Relaxed structures: Ni(111) on ThO2(111) (fluorite structure)

The metal film is strained to fit the substrate, and the learned potential PET-MAD placed it. DFT then relaxed the substrate's upper half and the film's two nearest planes, with the rest of the film rigid.

The substrate's slab alone (42 O and 21 Th atoms), relaxed in r2SCAN+rVV10:
63
Lattice="-1.9753 10.2637 0 -7.901 -6.8425 0 0 0 27.015" pbc="T T F"
O -7.902 -4.561 5.5
O -5.927 -1.14 5.5
O -1.977 -1.14 5.5
O -7.902 2.282 5.5
O -3.952 2.282 5.5
O -5.927 5.703 5.5
O -1.977 5.703 5.5
Th -7.903 -2.28 6.263
Th -3.953 -2.28 6.263
Th -5.928 1.142 6.263
Th -1.977 1.142 6.263
Th -7.903 4.563 6.263
Th -3.953 4.563 6.263
Th -1.977 7.984 6.263
O -5.927 -3.421 7.082
O -7.902 0 7.082
O -3.952 0 7.082
O -0.001 0 7.082
O -5.927 3.421 7.082
O -1.977 3.421 7.082
O -3.952 6.842 7.082
O -7.901 -2.281 8.637
O -3.951 -2.281 8.637
O -5.926 1.14 8.637
O -1.975 1.14 8.637
O -7.901 4.561 8.637
O -3.951 4.561 8.637
O -1.975 7.983 8.637
Th -5.926 -3.421 9.46
Th -7.901 0 9.46
Th -3.95 0 9.46
Th 0 0 9.46
Th -5.926 3.421 9.46
Th -1.975 3.421 9.46
Th -3.951 6.843 9.46
O -7.901 -4.562 10.284
O -5.925 -1.141 10.284
O -1.975 -1.141 10.284
O -7.901 2.28 10.284
O -3.95 2.281 10.284
O -5.925 5.702 10.284
O -1.975 5.702 10.284
O -7.9 -6.842 11.839
O -5.925 -3.421 11.839
O -7.9 0.001 11.839
O -3.949 0.001 11.839
O -5.925 3.422 11.839
O -1.974 3.422 11.839
O -3.949 6.843 11.839
Th -7.901 -4.561 12.657
Th -5.926 -1.14 12.657
Th -1.975 -1.14 12.657
Th -7.901 2.282 12.657
Th -3.95 2.282 12.657
Th -5.926 5.703 12.657
Th -1.975 5.703 12.657
O -7.9 -2.28 13.42
O -3.95 -2.28 13.42
O -5.925 1.141 13.42
O -1.974 1.141 13.42
O -7.9 4.563 13.42
O -3.95 4.562 13.42
O -1.974 7.984 13.42

The strained film alone (76 Ni atoms), relaxed in r2SCAN+rVV10:
76
Lattice="-1.9753 10.2637 0 -7.901 -6.8425 0 0 0 27.015" pbc="T T F"
Ni -6.277 -3.759 15.679
Ni -3.99 -3.039 15.679
Ni -8.045 -2.138 15.679
Ni -5.758 -1.418 15.679
Ni -3.47 -0.698 15.679
Ni -1.183 0.022 15.679
Ni -7.525 0.203 15.679
Ni -5.238 0.923 15.679
Ni -2.951 1.643 15.679
Ni -9.292 1.823 15.679
Ni -0.664 2.363 15.679
Ni -7.005 2.543 15.679
Ni -4.718 3.264 15.679
Ni -2.431 3.984 15.679
Ni -8.773 4.164 15.679
Ni -6.485 4.884 15.679
Ni -4.198 5.605 15.679
Ni -1.911 6.325 15.679
Ni -3.678 7.945 15.679
Ni -7.629 -3.459 17.69
Ni -5.342 -2.739 17.69
Ni -3.055 -2.018 17.69
Ni -7.11 -1.118 17.69
Ni -4.822 -0.398 17.69
Ni -2.535 0.322 17.69
Ni -8.877 0.503 17.69
Ni -0.248 1.043 17.69
Ni -6.59 1.223 17.69
Ni -4.303 1.943 17.69
Ni -2.015 2.663 17.69
Ni -8.357 2.843 17.69
Ni -6.07 3.564 17.69
Ni -3.783 4.284 17.69
Ni -1.496 5.004 17.69
Ni -7.837 5.184 17.69
Ni -5.55 5.905 17.69
Ni -3.263 6.625 17.69
Ni -2.743 8.966 17.69
Ni -7.214 -4.78 19.713
Ni -4.927 -4.06 19.713
Ni -6.694 -2.439 19.713
Ni -4.407 -1.719 19.713
Ni -2.12 -0.999 19.713
Ni -8.462 -0.819 19.713
Ni -6.175 -0.098 19.713
Ni -3.888 0.622 19.713
Ni -1.6 1.342 19.713
Ni -7.942 1.522 19.713
Ni -5.655 2.243 19.713
Ni -3.368 2.963 19.713
Ni -9.709 3.143 19.713
Ni -1.081 3.683 19.713
Ni -7.422 3.863 19.713
Ni -5.135 4.583 19.713
Ni -2.848 5.304 19.713
Ni -4.615 6.924 19.713
Ni -2.328 7.645 19.713
Ni -6.279 -3.76 21.715
Ni -3.992 -3.039 21.715
Ni -8.046 -2.139 21.715
Ni -5.759 -1.419 21.715
Ni -3.472 -0.699 21.715
Ni -1.184 0.022 21.715
Ni -7.526 0.202 21.715
Ni -5.239 0.922 21.715
Ni -2.952 1.642 21.715
Ni -9.294 1.822 21.715
Ni -0.665 2.363 21.715
Ni -7.006 2.543 21.715
Ni -4.719 3.263 21.715
Ni -2.432 3.983 21.715
Ni -8.774 4.163 21.715
Ni -6.487 4.884 21.715
Ni -4.199 5.604 21.715
Ni -1.912 6.324 21.715
Ni -3.68 7.945 21.715
